Relaxed structures: amorphous Sb17As11Ge10S62

A learned potential made each cell by melting and quenching, and DFT then relaxed it at 0 K.

A cell of the glass, with its volume free (11 As, 10 Ge, 62 S and 17 Sb atoms), relaxed in r2SCAN+rVV10:
100
Lattice="14.1286 0 0 0 14.1286 0 0 0 14.1286" pbc="T T T"
Sb 3.935 12.238 0.011
S 0.416 7.243 0.1
As 5.269 6.408 0.25
S 6.111 11.098 0.286
Sb 8.649 13.53 0.362
S 3.79 8.15 0.619
S 6.191 1.764 0.702
S 7.083 7.704 0.727
Sb 0.502 10.59 0.715
S 10.949 12.753 0.802
S 14.085 3.923 0.943
S 10.891 6.718 1.048
S 8.365 4.656 1.08
Ge 5.597 9.252 1.363
S 0.254 12.961 1.378
Sb 10.804 4.25 1.56
Ge 12.878 7.558 1.579
As 1.216 5.708 1.657
S 12.536 9.737 1.823
As 5.573 3.502 2.133
S 4.122 13.408 2.16
S 3.445 2.81 2.312
S 2.098 10.362 2.57
S 8.161 14.121 2.692
S 11.767 1.145 2.864
Sb 1.969 12.772 3.156
S 5.117 5.985 3.346
S 13.941 6.546 3.269
S 5.445 9.587 3.544
Ge 10.076 14.102 3.765
Sb 3.666 7.9 3.865
S 10.612 4.547 4.003
S 10.687 11.973 4.137
S 6.499 2.947 4.161
S 0.822 2.105 4.515
Sb 3.218 2.79 4.745
Sb 7.028 5.341 4.754
Sb 11.665 2.504 4.907
S 2.413 5.111 5.031
S 7.202 12.084 5.425
S 13.82 12.087 5.606
S 9.769 1.1 5.664
Sb 0.374 4.141 5.944
As 5.006 12.21 5.915
As 11.623 12.347 6.137
S 3.625 8.189 6.303
S 7.407 8.251 6.371
S 5.8 5.198 6.89
S 11.098 10.245 6.88
S 4.758 0.027 7.01
As 0.77 13.58 7.007
Ge 5.508 7.405 7.172
Sb 7.651 10.566 7.377
As 6.901 0.686 7.594
S 1.488 2.881 7.77
S 5.167 10.775 7.757
S 0.778 6.262 8.122
S 1.937 12.161 8.41
Sb 12.463 6.462 8.593
S 13.292 13.963 8.595
S 12.398 4.005 8.838
S 7.74 13.186 8.894
As 11.205 11.083 8.999
S 6.119 2.021 9.271
As 1.414 4.434 9.396
S 5.343 7.857 9.364
S 9.854 1.895 9.487
S 3.652 4.776 9.488
As 3.239 8.829 9.55
S 9.424 5.754 9.595
Ge 0.152 12.309 9.734
S 9.895 9.437 9.823
S 13.207 10.342 9.786
Sb 5.249 12.254 9.989
Ge 10.55 3.887 10.079
S 2.651 1.154 10.381
Sb 7.872 1.342 10.887
S 12.673 7.142 10.947
S 6.724 10.489 10.998
S 3.555 10.559 10.966
S 2.195 7.614 11.228
Ge 3.546 5.864 11.442
Ge 8.871 10.739 11.384
S 10.088 12.615 11.583
Sb 10.382 6.652 11.734
S 7.376 3.579 11.887
S 0.333 12.783 11.895
Ge 1.151 0.761 11.961
S 13.52 2.083 12.009
S 5.546 6.572 12.121
Sb 4.195 1.715 12.266
S 11.001 4.278 12.26
S 5.346 13.568 12.543
Sb 0.114 4.414 12.635
S 2.681 4.485 13
As 11.229 11.378 13.203
S 9.446 9.938 13.399
S 2.39 0.95 13.798
S 9.683 1.547 13.767
Ge 7.923 2.9 13.926

A cell of the glass, with its volume free (11 As, 10 Ge, 62 S and 17 Sb atoms), relaxed in r2SCAN+rVV10:
100
Lattice="13.8568 0 0 0 13.8568 0 0 0 13.8568" pbc="T T T"
Ge 4.561 9.429 0.142
S 12.397 3.868 0.157
S 10.186 13.289 0.164
Ge 13.682 2.098 0.368
S 8.891 6.103 0.434
As 1.758 8.141 0.413
Sb 9.49 1.853 0.634
S 7.077 1.433 0.835
S 9.726 9.471 0.789
S 6.42 8.538 0.949
S 5.768 4.835 0.972
S 1.594 12.597 1.02
S 1.814 2.627 1.072
S 12.546 7.473 1.247
S 2.213 6.171 1.434
S 3.045 9.521 1.755
S 12.644 11.147 1.889
S 4.527 0.172 2.13
S 12.956 0.685 2.096
As 11.134 12.866 2.145
Ge 11.487 9.215 2.165
S 7.079 12.282 2.196
Sb 0.085 5.747 2.538
Sb 2.076 0.619 2.635
S 9.669 1.521 3.068
As 5.025 12.124 3.207
As 8.49 11.055 3.463
Sb 11.936 2.408 3.768
S 4.615 2.795 4.047
S 7.812 4.244 4.054
Sb 6.724 1.434 4.162
As 1.175 9.963 4.151
S 10.954 9.015 4.32
S 1.971 12.166 4.287
S 4.743 6.55 4.38
S 0.719 3.141 4.598
S 0.298 7.108 4.56
S 6.961 9.778 4.575
Ge 5.676 4.585 4.687
Sb 11.714 6.706 4.865
S 3.126 9.15 5.015
S 12.188 0.369 5.173
S 8.945 12.42 5.246
S 5.392 13.154 5.281
S 0.079 10.177 6.1
S 8.932 6.61 6.224
S 10.869 3.374 6.26
Sb 6.996 11.463 6.359
S 7.484 1.802 6.541
Sb 8.409 4.101 6.531
S 2.589 1.031 6.623
As 1.3 2.77 6.64
Ge 4.548 6.559 6.635
Sb 1.139 12.616 6.579
Ge 11.426 1.279 7.033
S 5.83 4.651 6.983
S 2.605 5.633 7.174
S 12.204 6.992 7.236
Sb 2.403 9.174 7.331
S 4.944 8.394 7.735
S 9.738 9.433 7.793
S 2.992 11.533 7.863
As 10.104 7.177 8.086
S 10.006 0.016 8.151
S 13.051 1.496 8.538
S 12.721 11.432 8.779
S 8.483 4.378 9.01
S 5.119 1.828 9.238
Ge 11.001 10.138 9.496
Sb 10.82 3.798 9.6
Sb 2.542 5.846 9.778
Sb 5.795 12.468 9.817
Sb 11.602 0.086 10.104
S 2.006 3.452 10.095
S 6.761 10.172 10.094
Sb 7.464 1.688 10.157
Sb 0.301 10.087 10.323
S 4.856 5.287 10.46
S 12.212 8.562 10.51
Ge 4.148 3.177 10.685
S 9.945 11.533 10.873
S 10.385 1.969 11.214
S 10.992 5.502 11.32
As 3.776 11.39 11.262
S 2.585 13.323 11.266
S 8.756 8.273 11.537
S 6.984 13.568 11.645
S 7.499 3.586 11.83
As 13.08 4.615 11.779
As 8.119 10.433 11.85
S 0.432 6.351 12.004
S 13.609 0.918 12.345
S 13.617 11.119 12.479
S 4.232 2.264 12.725
S 3.42 8.05 12.652
Ge 1.02 12.958 12.796
S 4.965 11.475 13.188
Sb 6.698 6.588 13.299
As 10.185 7.68 13.281
Ge 6.14 3.084 13.504

A cell of the glass, with its volume free (11 As, 10 Ge, 62 S and 17 Sb atoms), relaxed in r2SCAN+rVV10:
100
Lattice="14.0697 0 0 0 14.0697 0 0 0 14.0697" pbc="T T T"
S 2.732 10.324 0.044
S 8.75 5.394 0.179
As 5.763 3.416 0.459
S 13.467 3.663 0.504
S 13.873 8.598 0.475
S 11.187 10.524 0.492
Sb 11.293 2.538 0.889
S 5.796 6.699 0.922
As 12.143 13.265 1.06
S 1.584 0.678 1.172
S 3.606 3.924 1.152
Ge 3.513 1.72 1.345
S 8.398 1.591 1.544
S 13.964 12.016 1.736
S 11.187 7.39 2.008
S 7.499 10.855 1.97
Sb 7.909 6.509 2.216
Sb 12.548 9.577 2.387
S 12.353 0.955 2.478
Sb 2.837 7.357 2.701
S 10.768 4.069 2.798
As 9.46 10.549 3.071
Ge 8.812 3.089 3.177
S 4.478 9.179 3.218
Sb 4.597 12.801 3.2
S 1.096 4.361 3.346
S 4.177 1.154 3.414
Sb 7.966 13.993 3.358
S 10.045 12.698 3.486
S 7.19 4.52 3.574
S 2.343 12.093 3.951
S 1.192 8.589 4.123
S 4.018 6.103 4.426
Ge 2.886 9.999 4.536
S 8.881 1.649 4.891
As 2.759 4.323 4.932
S 8.324 9.687 4.858
S 11.254 7.11 5.223
Sb 13.631 4.197 5.278
S 5.689 12.658 5.405
Ge 10.201 8.938 5.828
S 11.644 10.627 5.761
Sb 12.061 0.702 6.001
S 0.139 1.865 6.008
S 6.361 7.656 6.267
S 1.375 5.247 6.519
S 3.222 10.161 6.724
S 4.301 1.519 6.804
Sb 3.664 13.137 6.823
S 9.211 13.211 6.877
As 6.963 3.073 7.028
S 8.517 4.817 7.368
S 12.942 13.172 7.612
S 5.26 4.43 7.716
S 10.91 2.242 7.825
Ge 6.775 6.107 7.783
Sb 11.581 6.651 7.756
S 9.649 8.293 7.927
Sb 5.219 9.083 7.947
Sb 10.973 11.719 7.883
S 13.349 8.358 8.077
Ge 9.277 0.738 8.425
As 2.971 2.321 8.456
S 3.414 7.542 8.53
S 1.755 0.398 8.877
S 7.417 1.792 8.937
S 13.763 3.656 9.041
S 4.835 12.566 9.003
As 12.482 1.93 9.689
S 6.636 7.152 9.768
S 8.017 10.879 9.999
As 4.347 6.249 10.119
Ge 3.521 13.954 10.157
S 4.308 1.95 10.304
Ge 12.961 8.409 10.265
S 10.099 13.827 10.271
S 1.806 5.677 10.449
S 11.819 6.592 10.679
Sb 9.418 8.965 10.713
S 11.624 10.12 10.996
As 8.137 12.896 11.068
S 0.881 8.993 11.206
S 11.447 3 11.318
Sb 13.667 4.343 11.449
S 1.244 2.407 11.891
S 4.06 7.572 12.001
Sb 4.001 10.892 12.061
S 2.873 13.081 12.092
As 1.862 7.011 12.18
S 5.91 4.249 12.43
S 9.26 12.529 13.003
As 6.908 6.17 13.063
S 12.847 0.233 13.209
S 8.441 8.958 13.152
S 5.876 11.956 13.321
Sb 0.381 10.824 13.52
Ge 0.341 1.782 13.754
Sb 11.206 8.187 13.812
Ge 7.836 10.994 13.816
S 5.124 1.298 13.925

A cell of the glass, with its volume free (11 As, 10 Ge, 62 S and 17 Sb atoms), relaxed in r2SCAN+rVV10:
100
Lattice="14.231 0 0 0 14.231 0 0 0 14.231" pbc="T T T"
Sb 7.6 9.772 0.254
S 9.493 13.974 0.437
S 10.027 9.738 0.734
S 4.698 6.998 1.33
S 5.958 13.115 1.275
S 8.747 3.752 1.353
S 1.039 5.726 1.363
Sb 8.68 6.164 2.031
Sb 2.382 7.698 2.003
As 0.363 10.442 2.048
S 11.046 6.722 2.309
S 12.811 11.775 2.328
Sb 12.046 3.461 2.373
As 7.127 11.514 2.376
S 0.157 2.658 2.48
Sb 9.206 0.72 2.716
S 11.598 1.107 2.861
S 3.251 3.615 2.936
S 13.681 8.656 3.096
S 5.39 10.319 3.213
As 3.071 12.359 3.169
S 1.575 14.107 3.199
As 1.195 4.503 3.28
As 6.857 8.624 3.842
Sb 11.692 10.059 3.762
S 1.698 10.719 3.9
S 5.464 1.901 4.08
Sb 4.649 5.317 4.07
S 9.764 12.887 4.091
S 2.866 7.009 4.308
S 8.649 5.655 4.486
Ge 10.829 6.089 4.452
S 12.043 4.24 4.738
S 8.386 9.87 4.951
S 3.858 12.848 5.271
Sb 6.616 0.156 5.405
As 13.041 13.038 5.394
Ge 2.009 14.139 5.379
S 5.852 7.858 5.669
Sb 14.024 6.664 5.788
S 8.68 1.546 5.913
Ge 4.339 2.379 5.95
S 11.624 7.593 5.877
S 12.317 10.981 5.969
S 2.159 1.988 6.137
Ge 9.844 13.902 6.085
S 4.3 4.565 6.438
S 0.86 8.616 6.83
S 0.62 13.119 6.768
S 11.844 0.039 6.933
Sb 6.898 9.789 6.923
S 5.4 1.017 7.362
As 12.879 3.453 7.514
S 8.68 12.521 7.471
S 10.827 4.409 7.703
S 14.203 5.328 7.844
S 8.586 8.593 8.122
Sb 6.842 4.922 8.342
S 5.383 6.861 8.791
Sb 0.4 8.539 9.208
S 13.86 10.912 9.285
Sb 8.031 14.056 9.334
S 12.81 2.834 9.704
S 2.805 9.028 9.689
S 6.224 12.424 9.726
S 5.82 3.303 9.907
As 10.976 4.128 9.958
S 8.405 5.777 10.097
Sb 7.226 7.922 10.123
S 3.753 0.345 10.33
As 1.383 11.853 10.321
S 11.967 6.175 10.422
As 10.969 11.629 10.486
S 0.241 13.727 10.868
S 9.682 13.423 11.038
S 9.997 9.561 11.098
Sb 4.284 4.604 11.297
As 5.106 13.219 11.549
Ge 1.992 0.621 11.692
S 1.354 2.756 11.764
Ge 2.684 9.248 11.894
S 5.981 6.18 12.343
S 6.598 0.553 12.374
S 1.293 10.857 12.439
S 12.003 11.769 12.525
Ge 11.749 6.417 12.597
S 4.724 9.546 12.785
S 7.648 11.468 12.778
S 11.455 3.245 12.884
S 2.286 7.233 12.861
Ge 11.092 9.8 13.006
Sb 9.044 3.987 13.139
S 12.776 8.291 13.201
S 4.616 3.313 13.348
S 9.578 6.392 13.271
Ge 4.479 7.403 13.405
S 12.686 4.673 13.674
S 2.511 0.2 13.809
Ge 7.492 13.388 13.894
Sb 2.346 2.697 14.048

A cell of the glass, with its volume free (11 As, 10 Ge, 62 S and 17 Sb atoms), relaxed in r2SCAN+rVV10:
100
Lattice="13.8965 0 0 0 13.8965 0 0 0 13.8965" pbc="T T T"
S 8.615 4.072 0.047
S 8.652 8.373 0.119
Sb 7.226 10.399 0.4
S 6.247 0.999 0.565
S 9.925 1.015 0.712
Ge 2.251 10.394 0.943
S 11.086 11.464 0.899
S 0.208 13.642 0.902
Sb 12.355 4.721 1.056
S 0.102 9.912 1.226
Ge 5.113 2.762 1.315
Sb 6.859 5.376 1.25
As 2.03 3.987 1.513
S 3.48 8.642 1.503
S 3.104 1.987 1.813
S 0.015 2.949 1.813
S 13.569 6.581 2.091
S 2.785 12.027 2.423
S 10.523 4.495 2.715
S 8.264 12.707 2.802
As 0.591 12.615 2.904
S 6.183 3.78 3
S 7.976 7.708 3.507
S 2.552 4.798 3.614
S 11.604 0.817 3.713
Sb 10.368 8.236 3.771
S 5.658 10.485 3.8
Ge 0.588 5.744 3.945
Sb 3.446 9.29 3.943
Sb 8.12 0.958 3.999
Sb 10.462 12.451 4.085
S 1.182 0.381 4.345
S 4.803 7.286 4.618
Ge 11.306 4.716 4.781
S 5.854 0.636 4.911
Ge 6.512 8.708 4.874
S 13.425 4.149 5.1
S 0.805 7.628 5.091
Ge 13.055 0.378 5.371
S 10.051 9.923 5.484
S 11.092 6.769 5.609
S 9.126 13.584 5.921
S 10.092 3.28 5.976
Sb 6.451 12.374 6.039
S 3.83 12.145 6.081
S 12.432 12.298 6.106
Sb 0.786 10.727 6.368
S 7.683 5.919 6.536
S 4.409 4.031 6.742
Sb 2.247 6.904 7.03
S 6.853 9.325 7.02
S 13.202 1.766 7.228
S 2.798 9.221 7.359
Ge 9.198 4.622 7.523
Sb 9.246 8.718 7.523
S 12.993 9.384 7.616
Sb 5.313 1.989 7.803
Sb 5.568 5.851 7.836
S 2.928 1.207 7.964
As 3.183 12.929 7.997
S 1.101 12.248 8.292
S 6.524 12.946 8.614
S 12.445 0.586 8.678
S 10.385 0.977 8.776
S 8.079 3.16 8.784
S 10.704 5.619 8.823
S 9.772 10.779 8.808
S 0.697 6.532 8.926
As 12.031 10.863 9.099
As 4.825 11.894 9.622
As 6.56 4.451 9.971
Sb 0.82 8.744 10.039
S 5.094 2.826 10.149
As 2.307 4.388 10.622
S 0.096 3.948 10.712
S 7.689 7.638 10.653
S 4.283 7.234 10.796
S 12.394 9.354 10.787
Ge 10.218 1.319 10.984
Sb 9.637 4.911 10.984
S 1.146 13.744 11.168
S 4.718 13.376 11.308
S 8.037 1.345 11.486
S 11.239 3.13 11.763
S 11.256 13.366 11.755
As 9.484 8.461 11.91
As 5.996 7.626 12.249
Sb 0.384 2.071 12.287
As 2.76 6.308 12.287
S 10.829 6.632 12.276
S 1.015 7.666 12.296
S 2.698 2.869 12.35
S 5.651 9.835 12.451
As 2.817 13.321 12.607
S 2.345 11.054 12.67
S 8.144 12.011 12.685
Sb 13.282 11.667 13.522
Ge 9.976 12.917 13.57
Ge 8.134 1.91 13.651
S 5.042 4.461 13.769

A cell of the glass, with its volume free (11 As, 10 Ge, 62 S and 17 Sb atoms), relaxed in r2SCAN+rVV10:
100
Lattice="14.0538 0 0 0 14.0538 0 0 0 14.0538" pbc="T T T"
Sb 0.518 10.118 0.084
As 11.927 6.927 0.216
S 2.287 3.688 0.413
Ge 5.111 0.49 0.467
S 2.964 10.26 0.534
S 10.525 0.29 0.682
Ge 0.225 4.451 0.7
S 5.399 2.65 0.897
As 4.357 7.751 0.892
S 5.365 5.692 1.191
S 3.153 13.823 1.233
As 9.559 9.391 1.296
Ge 11.897 1.845 1.446
S 6.895 13.552 1.418
Sb 8.427 1.489 1.459
Ge 3.351 5.016 1.873
S 2.464 7.047 2.013
S 10.734 3.532 2.394
S 9.134 11.2 2.59
S 13.443 1.037 2.805
S 13.906 5.274 2.757
S 5.822 10.364 2.757
Sb 5.342 2.405 3.413
S 7.295 3.952 3.516
S 13.501 11.317 3.453
S 7.953 7.789 3.694
S 8.785 0.781 3.835
S 3.502 3.975 3.848
S 4.562 9.197 3.843
Sb 12.166 13.332 4.037
Sb 12.356 3.98 4.209
Sb 7.705 10.199 4.336
Sb 5.787 7.02 4.399
S 2.642 11.964 4.392
S 11.022 5.948 4.836
As 8.606 2.751 4.933
S 5.807 13.108 5.018
S 10.912 9.51 5.112
Ge 0.613 11.78 5.306
Sb 12.608 7.703 5.51
S 13.713 13.689 5.929
Ge 3.904 12.669 6.072
S 6.939 2.219 6.416
S 8.912 12.988 6.481
S 5.748 8.062 6.698
Ge 6.971 14.044 6.691
S 1.554 6.403 6.774
Sb 2.941 9.289 6.79
S 3.134 0.49 6.982
S 0.567 10.317 6.967
Ge 10.731 9.62 7.303
S 8.395 5.691 7.591
S 4.224 11.199 7.706
Sb 1.45 4.162 7.937
S 11.985 7.908 7.944
S 11.552 11.684 7.877
S 13.062 4.668 8.069
S 4.843 4.84 8.099
Ge 6.351 6.445 8.107
S 8.708 9.429 8.142
S 6.342 13.801 8.829
S 9.852 0.921 8.872
As 1.136 7.169 8.935
Sb 9.334 12.618 8.964
S 2.978 8.471 9.116
Sb 9.102 7.261 9.344
Sb 3.872 13.991 9.272
S 13.622 1.894 9.568
As 5.701 3.292 9.587
S 0.273 12.695 9.823
S 3.687 2.361 9.865
S 10.615 3.843 9.984
S 1.917 5.317 10.045
As 12.683 11.19 9.953
S 6.751 7.399 10.088
As 12.895 3.959 10.199
Sb 10.356 1.687 11.136
S 11.22 12.272 11.221
S 4.765 10.598 11.262
Sb 13.628 0.312 11.533
S 5.604 4.319 11.641
As 7.866 4.369 11.61
S 1.133 9.618 11.786
S 8.065 12.279 11.976
S 1.883 0.89 12.122
S 8.124 2.133 12.08
Sb 9.421 10.206 12.079
S 11.085 7.313 12.209
S 5.208 13.955 12.387
Ge 3.26 9.476 12.459
S 3.876 7.357 12.75
As 10.616 5.234 13.007
Sb 6.032 11.648 13.16
As 2.402 13.04 13.247
S 13.925 6.204 13.434
S 8.41 5.343 13.608
S 13.014 2.818 13.815
S 7.856 9.204 13.85
S 10.904 10.638 13.985
S 0.266 12.577 13.992
